Relaxed structures from a DFT study of these cases:
- an O vacancy near the interface of monoclinic HfO2(001) on amorphous SiO2
- an O vacancy with added N near the interface of monoclinic HfO2(001) on amorphous SiO2

They can include metastable forms and reference structures, such as a clean host or a free molecule. Learned potentials proposed many of the starting structures, and made any amorphous part.

A periodic cell (Hf50NO177Si39, charge +4, net moment 1 μB), relaxed in r2SCAN:
267
Lattice="11.4649 0 0 0.1224 11.5557 0 0 0 26.6217" pbc="T T T"
O 0.549 4.082 0.028
O 10.518 1.819 0.102
O 1.27 6.727 0.136
O 2.916 8.654 0.116
O 7.956 8.793 0.109
O 3.447 11.322 0.058
O 6.189 4.164 0.295
O 2.787 2.278 0.519
O 9.662 5.26 0.509
O 0.595 9.296 0.472
O 7.384 0.311 0.654
O 5.351 7.005 0.741
Hf 5.495 11.373 0.807
Hf 9.999 8.963 0.974
Hf 3.462 6.801 1.126
Hf 0.81 2.214 1.196
Hf 7.803 4.432 1.228
Hf 9.235 0.746 1.43
Hf 4.764 3.191 1.376
Hf 0.122 5.526 1.578
Hf 6.813 7.905 1.632
Hf 2.384 10.095 1.556
O 3.634 4.868 1.745
O 1.191 0.289 1.771
O 8.3 2.589 1.766
O 5.899 9.666 1.892
O 10.691 7.319 1.995
O 5.519 1.4 2.343
O 7.758 6.116 2.433
O 10.178 10.634 2.419
O 0.928 3.742 2.534
O 3.3 8.345 2.59
O 10.807 1.704 2.718
O 8.628 8.614 2.695
O 3.945 10.962 2.674
O 6.332 3.961 2.816
O 1.742 6.261 2.758
O 3.598 2.822 3.232
O 10.346 5.073 3.199
O 8.165 0.498 3.259
O 1.286 9.717 3.291
O 5.902 7.528 3.475
Hf 7.176 2.24 3.687
Hf 2.644 4.573 3.693
Hf 9.508 6.937 3.698
Hf 4.883 9.306 3.746
Hf 0.352 11.526 3.673
Hf 3.999 1.022 4.035
Hf 8.688 10.243 4.097
Hf 10.881 3.311 4.156
Hf 6.344 5.633 4.164
Hf 1.786 7.898 4.159
O 1.973 0.745 4.395
O 8.878 3.007 4.481
O 4.341 5.358 4.456
O 6.677 9.992 4.453
O 11.246 7.519 4.557
O 5.892 1.273 5.031
O 1.337 3.592 5.09
O 8.249 5.892 5.099
O 10.574 10.508 5.059
O 3.676 8.212 5.16
O 11.177 1.432 5.318
O 8.962 8.35 5.345
O 4.383 10.688 5.324
O 6.628 3.743 5.39
O 2.078 6.038 5.39
O 3.625 1.998 5.908
O 10.519 4.348 5.948
O 8.3 11.254 5.92
O 5.979 6.538 6.044
O 1.39 8.917 5.957
Hf 1.622 1.698 6.278
Hf 8.499 4.026 6.348
Hf 10.86 8.589 6.334
Hf 6.3 10.928 6.296
Hf 3.954 6.322 6.359
Hf 9.919 0.387 6.705
Hf 5.35 2.711 6.718
Hf 0.792 5.028 6.777
Hf 7.714 7.313 6.773
Hf 3.141 9.624 6.752
O 2.151 11.4 7.041
O 8.972 2.201 7.105
O 4.379 4.489 7.121
O 6.705 9.075 7.073
O 11.342 6.821 7.226
O 6.24 1.009 7.673
O 1.678 3.317 7.701
O 10.911 10.239 7.662
O 8.591 5.618 7.774
O 4.02 7.912 7.765
O 0.124 1.262 7.93
O 4.796 10.496 7.931
O 7.033 3.593 8.023
O 2.465 5.884 8.029
O 9.369 8.163 7.981
O 8.858 0.068 8.505
O 4.311 2.402 8.546
O 11.188 4.681 8.632
O 2.071 9.283 8.591
O 6.689 7.016 8.688
Hf 7.936 1.841 8.904
Hf 5.674 8.778 8.929
Hf 1.109 11.093 8.881
Hf 3.356 4.168 8.954
Hf 10.253 6.496 9.043
Hf 4.735 0.577 9.303
Hf 0.203 2.848 9.337
Hf 9.42 9.79 9.313
Hf 7.107 5.192 9.439
Hf 2.508 7.482 9.426
O 2.733 0.235 9.67
O 7.406 9.56 9.656
O 9.668 2.454 9.809
O 5.096 4.894 9.847
O 0.532 7.095 9.924
O 11.311 10.064 10.237
O 6.622 0.847 10.306
O 2.071 3.118 10.292
O 8.992 5.396 10.434
O 4.413 7.727 10.408
O 0.47 0.951 10.534
O 5.165 10.212 10.513
O 7.368 3.299 10.606
O 2.809 5.583 10.635
O 9.641 7.95 10.653
O 4.345 1.592 11.097
O 9.011 10.923 11.056
O 2.121 8.764 11.204
O 11.308 3.786 11.273
Hf 2.333 1.179 11.522
Hf 9.296 3.65 11.513
O 6.709 6.079 11.507
Hf 7.127 10.486 11.51
Hf 4.706 5.926 11.631
Hf 11.477 8.282 11.68
Hf 6.133 2.263 11.832
Hf 10.756 11.486 11.849
Hf 1.643 4.501 11.992
Hf 3.964 9.482 11.959
O 7.437 8.755 12.302
O 4.899 3.867 12.436
Hf 8.336 7.056 12.357
O 3.022 11.094 12.356
O 1.536 7.219 12.623
O 7.704 0.82 12.84
N 9.226 1.508 12.751
O 10.915 9.801 12.758
O 2.526 2.844 12.877
O 10.405 6.952 13.017
O 5.624 10.735 13.032
O 0.634 0.684 13.142
O 4.122 7.757 13.072
O 9.477 4.627 13.22
O 3.246 5.482 13.229
O 7.233 3.18 13.368
O 4.795 1.624 13.63
Si 3.986 3.095 13.579
O 0.627 5.035 13.567
Si 2.795 6.982 13.666
Si 10.615 5.555 13.931
Si 8.16 2.053 14.001
Si 5.114 0.115 14.302
O 8.059 6.907 14.308
O 1.609 9.877 14.281
Si 0.86 11.345 14.502
O 3.846 3.572 15.059
O 2.357 7.473 15.132
O 4.075 10.971 15.122
O 10.842 11.085 15.132
O 6.306 0.428 15.328
O 8.999 9.102 15.414
O 10.511 5.425 15.527
O 1.67 0.519 15.621
O 8.24 1.946 15.589
Si 1.617 8.865 15.572
Si 8.218 7.689 15.719
O 11.534 8.673 15.95
Si 10.337 9.787 16
Si 2.979 11.183 16.306
Si 6.848 1.52 16.413
O 6.771 7.946 16.363
O 5.882 2.808 16.532
Si 4.503 3.675 16.534
O 2.431 9.7 16.709
O 4.706 5.252 16.752
O 9.011 6.897 16.904
Si 10.262 5.892 17.07
O 3.505 0.436 17.522
O 3.41 3.081 17.547
O 10.086 10.277 17.497
O 0.109 6.658 17.608
O 4.561 7.793 17.61
O 7.093 0.857 17.84
Si 6.076 8.38 17.75
O 6.291 9.97 17.85
Si 4.16 6.247 17.919
O 2.583 6.087 18.098
O 10.003 4.715 18.185
Si 3.057 1.751 18.386
O 1.484 1.645 18.688
Si 1.175 6.421 18.794
Si 6.963 11.098 18.797
Si 9.994 10.587 19.073
O 4.935 5.751 19.248
O 6.643 7.751 19.151
O 10.692 0.378 19.393
O 8.408 10.709 19.424
O 3.972 1.786 19.698
Si 10.694 4.404 19.657
O 0.643 5.198 19.705
O 1.324 7.75 19.679
Si 0.329 1.472 19.819
O 10.981 2.85 19.927
O 10.704 9.392 19.91
O 5.863 11.353 19.947
Si 6.122 6.501 20.037
O 7.354 5.512 20.311
Si 0.684 8.959 20.503
O 1.765 10.176 20.477
Si 4.765 0.822 20.72
O 9.777 4.892 20.906
O 1.089 1.048 21.211
Si 8.312 5.054 21.526
O 5.458 6.87 21.493
O 3.599 0.076 21.595
O 5.798 1.737 21.553
Si 2.125 11.305 21.594
O 5.169 4.226 22
O 7.718 3.643 22.128
O 0.483 8.533 22.065
Si 6.226 3.044 22.363
Si 5.03 5.739 22.561
O 8.284 6.218 22.696
O 1.646 10.682 23.049
O 3.549 5.888 23.171
Si 0.74 9.367 23.41
O 6.069 2.564 23.925
O 5.982 5.836 23.873
Si 7.375 6.611 23.986
O 10.8 9.762 24.108
O 10.118 0.67 24.345
O 1.685 4.626 24.316
O 7.046 8.168 24.287
O 11.203 2.962 24.398
Si 3.172 5.129 24.535
O 1.424 8.421 24.549
O 8.269 10.392 24.503
O 3.545 1.492 24.576
O 10.706 5.489 24.732
Si 9.785 10.753 24.827
Si 4.834 2.467 24.921
O 4.137 3.939 25.048
Si 0.302 4.329 25.031
Si 11.095 1.591 25.186
O 8.132 6.049 25.323
Si 7.276 9.398 25.31
O 1.137 1.07 25.66
O 3.225 6.216 25.77
Si 9.681 6.188 25.757
O 6.013 10.263 25.829
Si 2.771 1.109 25.942
O 10.186 7.677 26.029
Si 1.443 8.258 26.133
O 5.213 1.828 26.391
O 9.86 10.789 26.482

A periodic cell (Hf50NO177Si39, charge +1), relaxed in r2SCAN:
267
Lattice="11.4649 0 0 0.1224 11.5557 0 0 0 26.6217" pbc="T T T"
O 0.525 4.086 0.021
O 10.478 1.843 0.066
O 2.884 8.649 0.058
O 7.937 8.873 0.11
O 3.44 11.323 0.071
O 1.187 6.729 0.195
O 6.107 4.169 0.274
O 2.765 2.299 0.486
O 9.647 5.289 0.544
O 0.588 9.307 0.483
O 7.445 0.273 0.596
O 5.482 7.018 0.722
Hf 5.67 11.424 0.657
Hf 3.569 6.79 0.892
Hf 9.994 9.03 0.949
Hf 0.765 2.245 1.186
Hf 7.725 4.515 1.199
Hf 9.114 0.808 1.369
Hf 4.695 3.2 1.352
Hf 2.401 10.104 1.518
Hf 0.13 5.592 1.559
O 1.179 0.322 1.749
O 3.592 4.921 1.727
Hf 6.827 8.01 1.661
O 8.289 2.713 1.778
O 5.843 9.743 1.866
O 10.63 7.369 1.985
O 5.461 1.467 2.34
O 7.746 6.179 2.445
O 10.119 10.709 2.372
O 0.905 3.783 2.518
O 3.285 8.364 2.538
O 10.804 1.765 2.716
O 8.613 8.686 2.716
O 6.283 4.046 2.799
O 1.653 6.285 2.824
O 3.844 10.982 2.757
O 3.528 2.869 3.207
O 10.334 5.14 3.233
O 1.24 9.749 3.247
O 8.136 0.582 3.263
O 5.883 7.597 3.479
Hf 0.21 0.016 3.619
Hf 7.136 2.317 3.653
Hf 2.612 4.638 3.669
Hf 9.497 6.987 3.688
Hf 4.83 9.368 3.718
Hf 3.967 1.071 3.997
Hf 10.854 3.372 4.125
Hf 6.318 5.706 4.144
Hf 1.772 7.949 4.097
Hf 8.664 10.327 4.069
O 1.929 0.804 4.392
O 6.649 10.059 4.432
O 8.848 3.059 4.486
O 4.316 5.407 4.457
O 11.224 7.588 4.547
O 5.857 1.335 5.012
O 10.542 10.58 5.021
O 1.305 3.656 5.084
O 8.219 5.949 5.101
O 3.642 8.268 5.136
O 11.147 1.5 5.321
O 4.364 10.749 5.324
O 6.593 3.8 5.373
O 2.056 6.094 5.407
O 8.951 8.407 5.38
O 3.587 2.069 5.885
O 1.359 8.998 5.901
O 8.275 11.326 5.914
O 10.495 4.392 5.952
O 5.958 6.599 6.04
Hf 1.59 1.764 6.259
Hf 8.477 4.085 6.32
Hf 3.929 6.366 6.342
Hf 10.858 8.628 6.319
Hf 6.271 10.986 6.267
Hf 9.9 0.463 6.662
Hf 5.308 2.766 6.688
Hf 3.103 9.687 6.707
Hf 0.769 5.074 6.759
Hf 7.701 7.357 6.767
O 2.127 11.477 7.034
O 8.969 2.281 7.129
O 4.357 4.548 7.133
O 6.697 9.13 7.056
O 11.288 6.849 7.201
O 6.209 1.081 7.64
O 10.865 10.314 7.616
O 1.642 3.369 7.709
O 3.999 7.978 7.736
O 8.569 5.663 7.765
O 4.777 10.553 7.91
O 0.086 1.316 7.952
O 6.989 3.653 7.995
O 2.45 5.934 8.023
O 9.359 8.187 8.068
O 8.831 0.153 8.487
O 4.26 2.451 8.534
O 2.015 9.334 8.479
O 11.155 4.716 8.644
O 6.65 7.046 8.671
Hf 7.896 1.928 8.894
Hf 5.657 8.827 8.899
Hf 1.088 11.141 8.861
Hf 3.297 4.217 8.957
Hf 10.243 6.507 9.062
Hf 9.374 9.915 9.239
Hf 4.714 0.633 9.276
Hf 0.146 2.885 9.378
Hf 7.04 5.216 9.407
Hf 2.541 7.576 9.374
O 7.397 9.559 9.614
O 2.703 0.277 9.67
O 0.555 7.191 9.802
O 9.607 2.518 9.912
O 5.04 4.925 9.867
O 6.601 0.875 10.22
O 11.269 10.082 10.18
O 2.009 3.171 10.313
O 8.897 5.393 10.392
O 4.444 7.731 10.374
O 5.137 10.245 10.477
O 0.41 0.971 10.568
O 7.307 3.335 10.561
O 2.754 5.634 10.656
O 9.779 7.739 10.925
O 2.177 8.893 11.041
O 8.987 10.836 11.02
O 4.36 1.607 11.105
O 11.252 3.873 11.296
Hf 2.306 1.205 11.508
Hf 0.225 8.399 11.526
Hf 7.074 10.46 11.501
Hf 9.213 3.754 11.58
Hf 4.635 5.955 11.638
O 6.664 6.099 11.559
Hf 6.208 2.206 11.837
Hf 3.884 9.526 11.907
Hf 10.663 11.468 11.905
Hf 1.56 4.544 12.055
Hf 8.328 7.017 12.313
O 7.396 8.721 12.261
O 2.994 11.158 12.401
O 5.003 3.887 12.528
O 7.482 0.66 12.66
O 1.209 7.019 12.7
O 10.933 9.738 12.742
O 2.571 2.852 12.826
N 8.919 0.996 12.909
O 9.653 5.329 12.981
O 3.88 7.77 12.979
O 5.55 10.644 13.026
O 7.68 3.208 13.104
O 0.584 0.689 13.166
O 3.171 5.48 13.233
O 4.893 1.632 13.638
Si 4.018 3.071 13.553
Si 2.575 6.96 13.6
O 0.639 4.694 13.807
O 10.092 3.044 13.885
Si 8.67 2.267 14.04
Si 10.564 4.603 14.172
Si 5.181 0.093 14.27
O 8.359 7.124 14.303
O 1.594 9.879 14.303
Si 0.877 11.366 14.513
O 3.762 3.49 15.047
O 2.292 7.464 15.112
O 4.12 11.032 15.135
O 10.883 11.116 15.193
O 6.38 0.352 15.304
O 1.702 0.52 15.637
O 8.198 2.1 15.572
Si 1.64 8.873 15.596
O 10.293 4.877 15.726
O 9.039 9.23 15.704
Si 8.416 7.725 15.785
O 0.122 8.731 16.113
Si 10.429 9.887 16.159
Si 6.863 1.517 16.321
Si 3.025 11.191 16.303
O 6.943 7.786 16.437
O 5.807 2.739 16.491
Si 4.441 3.617 16.5
O 4.652 5.2 16.698
O 2.525 9.689 16.694
O 9.271 6.88 16.893
Si 10.333 5.693 17.129
O 0.337 6.306 17.422
O 3.508 0.421 17.561
O 3.368 3.064 17.566
O 4.695 7.738 17.619
O 10.306 10.474 17.637
O 7.128 0.859 17.764
Si 6.212 8.32 17.766
O 6.413 9.915 17.802
Si 4.289 6.194 17.928
O 2.747 6.103 18.317
Si 3.054 1.731 18.417
O 10.018 4.738 18.424
Si 6.998 11.114 18.723
O 1.486 1.605 18.755
Si 1.244 6.412 18.761
O 5.201 5.637 19.14
O 6.763 7.741 19.195
Si 10.027 10.71 19.199
O 1.172 7.87 19.433
O 8.422 10.775 19.425
O 10.652 0.512 19.627
O 3.974 1.789 19.727
O 0.694 5.333 19.83
O 5.854 11.343 19.836
Si 10.79 4.468 19.856
Si 0.405 1.508 19.967
Si 6.264 6.45 20.039
O 11.179 2.941 20.127
O 10.682 9.508 20.063
O 7.518 5.512 20.378
Si 0.695 8.984 20.479
O 1.807 10.178 20.457
Si 4.815 0.802 20.689
O 9.891 4.897 21.128
O 1.209 1.03 21.307
O 5.485 6.805 21.43
O 5.898 1.699 21.479
O 3.692 0.014 21.585
Si 2.214 11.248 21.626
Si 8.386 5.036 21.655
O 5.245 4.183 21.931
O 0.608 8.447 22.013
O 7.771 3.606 22.184
Si 6.268 2.996 22.351
Si 5.037 5.685 22.513
O 8.31 6.195 22.805
O 3.537 5.811 23.039
O 1.744 10.572 23.045
Si 0.761 9.293 23.386
O 5.968 5.809 23.837
O 6.038 2.476 23.878
O 10.784 9.78 23.917
Si 7.346 6.586 24.059
O 10.134 0.681 24.289
O 1.666 4.75 24.328
O 7.064 8.149 24.301
O 11.253 2.973 24.38
Si 3.198 5.188 24.505
O 8.284 10.386 24.465
O 3.512 1.417 24.558
O 1.327 8.352 24.572
O 10.637 5.467 24.746
Si 9.816 10.743 24.762
Si 4.78 2.431 24.866
O 4.087 3.88 24.89
Si 0.306 4.362 25.033
Si 11.086 1.601 25.168
Si 7.265 9.425 25.289
O 8.073 6.008 25.406
O 1.113 1.056 25.654
O 3.467 6.234 25.655
O 5.937 10.224 25.698
Si 9.65 6.197 25.789
Si 2.746 1.088 25.951
O 10.112 7.707 25.996
Si 1.384 8.208 26.17
O 5.192 1.835 26.342
O 9.977 10.761 26.385

A periodic cell (Hf50NO177Si39, charge +2, net moment 1 μB), relaxed in r2SCAN:
267
Lattice="11.4649 0 0 0.1224 11.5557 0 0 0 26.6217" pbc="T T T"
O 0.525 4.085 0.013
O 10.474 1.845 0.06
O 2.886 8.649 0.052
O 7.938 8.878 0.104
O 3.438 11.323 0.07
O 1.193 6.728 0.195
O 6.1 4.167 0.271
O 2.765 2.298 0.485
O 9.648 5.287 0.543
O 0.59 9.306 0.476
O 7.444 0.28 0.588
Hf 5.671 11.424 0.638
O 5.49 7.018 0.71
Hf 3.577 6.79 0.87
Hf 9.995 9.03 0.938
Hf 0.764 2.246 1.174
Hf 7.721 4.518 1.187
Hf 4.688 3.198 1.342
Hf 9.114 0.809 1.358
Hf 0.129 5.591 1.546
Hf 2.399 10.104 1.507
Hf 6.828 8.015 1.649
O 1.177 0.322 1.748
O 3.59 4.925 1.726
O 8.288 2.717 1.78
O 5.841 9.747 1.863
O 10.632 7.37 1.983
O 5.461 1.472 2.345
O 7.745 6.183 2.436
O 10.119 10.713 2.373
O 0.904 3.784 2.512
O 3.283 8.365 2.535
O 10.804 1.767 2.712
O 8.613 8.69 2.712
O 6.284 4.051 2.796
O 1.643 6.285 2.827
O 3.838 10.984 2.759
O 3.522 2.869 3.203
O 10.328 5.137 3.226
O 1.236 9.749 3.243
O 8.13 0.581 3.255
O 5.882 7.599 3.471
Hf 0.21 0.016 3.608
Hf 7.134 2.317 3.639
Hf 2.612 4.64 3.653
Hf 9.498 6.987 3.672
Hf 4.83 9.369 3.706
Hf 3.967 1.073 3.987
Hf 10.852 3.374 4.11
Hf 6.318 5.71 4.127
Hf 1.771 7.951 4.083
Hf 8.666 10.331 4.058
O 1.928 0.807 4.394
O 6.651 10.061 4.435
O 8.848 3.045 4.497
O 4.316 5.408 4.456
O 11.222 7.593 4.546
O 5.857 1.336 5.022
O 10.541 10.579 5.026
O 1.301 3.656 5.081
O 8.215 5.95 5.092
O 3.64 8.267 5.133
O 11.145 1.502 5.324
O 4.364 10.749 5.322
O 6.592 3.803 5.373
O 2.054 6.095 5.405
O 8.949 8.412 5.376
O 3.588 2.076 5.885
O 10.493 4.404 5.938
O 1.36 9.004 5.899
O 8.277 11.349 5.909
O 5.957 6.61 6.031
Hf 1.592 1.77 6.245
Hf 8.48 4.09 6.304
Hf 3.93 6.369 6.324
Hf 10.859 8.64 6.301
Hf 6.276 10.997 6.252
Hf 9.902 0.471 6.657
Hf 5.309 2.77 6.681
Hf 0.768 5.073 6.739
Hf 7.698 7.365 6.744
Hf 3.104 9.69 6.691
O 2.128 11.482 7.034
O 4.361 4.552 7.135
O 6.704 9.144 7.057
O 8.997 2.304 7.17
O 11.287 6.852 7.193
O 10.868 10.326 7.624
O 6.223 1.089 7.667
O 1.638 3.378 7.71
O 8.562 5.678 7.749
O 4.004 7.985 7.732
O 4.78 10.568 7.907
O 0.089 1.321 7.96
O 6.992 3.657 7.991
O 2.45 5.94 8.017
O 9.363 8.202 8.067
O 8.818 0.154 8.487
O 4.263 2.454 8.536
O 2.022 9.337 8.48
O 11.122 4.702 8.628
O 6.639 7.057 8.659
Hf 1.105 11.145 8.847
Hf 7.896 1.932 8.893
Hf 3.292 4.22 8.944
Hf 5.657 8.836 8.877
Hf 10.245 6.516 9.024
Hf 9.383 9.926 9.229
Hf 4.726 0.637 9.271
Hf 0.141 2.888 9.372
Hf 7.017 5.228 9.372
Hf 2.554 7.574 9.355
O 7.411 9.549 9.619
O 2.72 0.284 9.666
O 0.56 7.186 9.785
O 5.034 4.939 9.864
O 9.6 2.462 10.001
O 11.275 10.073 10.192
O 6.619 0.874 10.281
O 1.99 3.174 10.31
O 8.879 5.424 10.357
O 4.448 7.739 10.373
O 5.143 10.245 10.472
O 0.427 0.949 10.568
O 7.279 3.361 10.555
O 2.756 5.638 10.649
O 9.788 7.72 10.944
O 2.179 8.884 11.043
O 8.997 10.87 11.029
O 4.362 1.638 11.094
O 11.239 3.928 11.273
Hf 2.313 1.214 11.498
Hf 9.204 3.842 11.521
Hf 0.243 8.344 11.513
Hf 7.075 10.433 11.475
Hf 4.639 5.977 11.629
O 6.671 6.099 11.579
Hf 6.175 2.236 11.831
Hf 3.879 9.528 11.9
Hf 10.725 11.382 11.879
Hf 1.559 4.559 12.045
Hf 8.327 7.028 12.333
O 7.387 8.72 12.275
O 3.003 11.168 12.395
O 5.023 3.894 12.539
O 7.555 0.591 12.727
O 1.22 6.972 12.689
O 10.954 9.69 12.741
O 2.58 2.863 12.809
O 9.636 5.277 13.016
O 3.876 7.776 12.978
O 5.574 10.687 13.011
N 8.822 0.815 13.138
O 7.763 3.115 13.055
O 0.57 0.671 13.161
O 3.189 5.475 13.232
O 4.906 1.656 13.632
Si 4.01 3.093 13.561
Si 2.585 6.951 13.606
O 0.644 4.661 13.804
O 10.129 2.97 13.941
Si 8.682 2.293 14.139
Si 10.578 4.558 14.193
Si 5.182 0.114 14.269
O 8.381 7.133 14.308
O 1.592 9.88 14.306
Si 0.874 11.364 14.52
O 3.732 3.483 15.056
O 2.28 7.463 15.107
O 4.122 11.053 15.126
O 10.866 11.117 15.177
O 6.395 0.391 15.289
O 1.696 0.519 15.64
O 8.167 2.161 15.643
Si 1.645 8.877 15.603
O 10.299 4.848 15.738
O 9.046 9.232 15.716
Si 8.43 7.724 15.8
O 0.131 8.752 16.133
Si 10.43 9.898 16.177
Si 3.03 11.199 16.305
Si 6.821 1.534 16.363
O 6.954 7.78 16.44
O 5.76 2.744 16.511
Si 4.394 3.626 16.519
O 4.614 5.207 16.691
O 2.548 9.691 16.686
O 9.291 6.869 16.888
Si 10.347 5.679 17.139
O 0.353 6.293 17.418
O 3.517 0.436 17.551
O 3.324 3.072 17.582
O 4.7 7.74 17.613
O 10.304 10.512 17.641
O 7.092 0.86 17.788
Si 6.216 8.317 17.769
O 6.411 9.914 17.795
Si 4.29 6.2 17.934
O 2.754 6.116 18.344
Si 3.041 1.726 18.431
O 10.026 4.735 18.435
Si 6.98 11.102 18.741
O 1.479 1.567 18.768
Si 1.246 6.419 18.77
O 5.225 5.631 19.121
O 6.769 7.742 19.195
Si 10.018 10.721 19.211
O 1.16 7.885 19.42
O 8.411 10.773 19.426
O 10.631 0.524 19.654
O 3.975 1.784 19.729
O 0.693 5.348 19.842
O 5.834 11.319 19.849
Si 10.798 4.472 19.871
Si 0.399 1.504 19.987
Si 6.276 6.446 20.036
O 11.199 2.948 20.132
O 10.674 9.512 20.057
O 7.53 5.512 20.379
Si 0.687 8.989 20.478
O 1.798 10.186 20.462
Si 4.809 0.794 20.7
O 9.897 4.893 21.141
O 1.201 1.03 21.328
O 5.485 6.797 21.42
O 5.902 1.69 21.476
O 3.683 0.017 21.597
Si 2.207 11.246 21.638
Si 8.389 5.03 21.661
O 5.249 4.176 21.923
O 0.599 8.445 22.008
O 7.774 3.599 22.182
Si 6.271 2.989 22.346
Si 5.037 5.678 22.503
O 8.311 6.186 22.813
O 3.535 5.801 23.026
O 1.739 10.564 23.054
Si 0.756 9.285 23.384
O 5.962 5.805 23.833
O 6.037 2.473 23.874
O 10.781 9.771 23.924
Si 7.34 6.578 24.06
O 10.135 0.677 24.282
O 1.661 4.755 24.321
O 7.063 8.142 24.3
O 11.252 2.972 24.371
Si 3.196 5.183 24.492
O 8.282 10.387 24.461
O 3.51 1.411 24.553
O 1.324 8.339 24.566
O 10.63 5.465 24.741
Si 9.814 10.742 24.757
Si 4.777 2.428 24.858
O 4.08 3.874 24.889
Si 0.303 4.362 25.023
Si 11.083 1.601 25.16
Si 7.265 9.422 25.279
O 8.065 6.003 25.414
O 3.47 6.231 25.642
O 1.11 1.061 25.658
O 5.935 10.219 25.692
Si 9.645 6.193 25.785
Si 2.745 1.087 25.945
O 10.109 7.702 25.997
Si 1.385 8.205 26.163
O 5.188 1.832 26.338
O 9.974 10.764 26.383
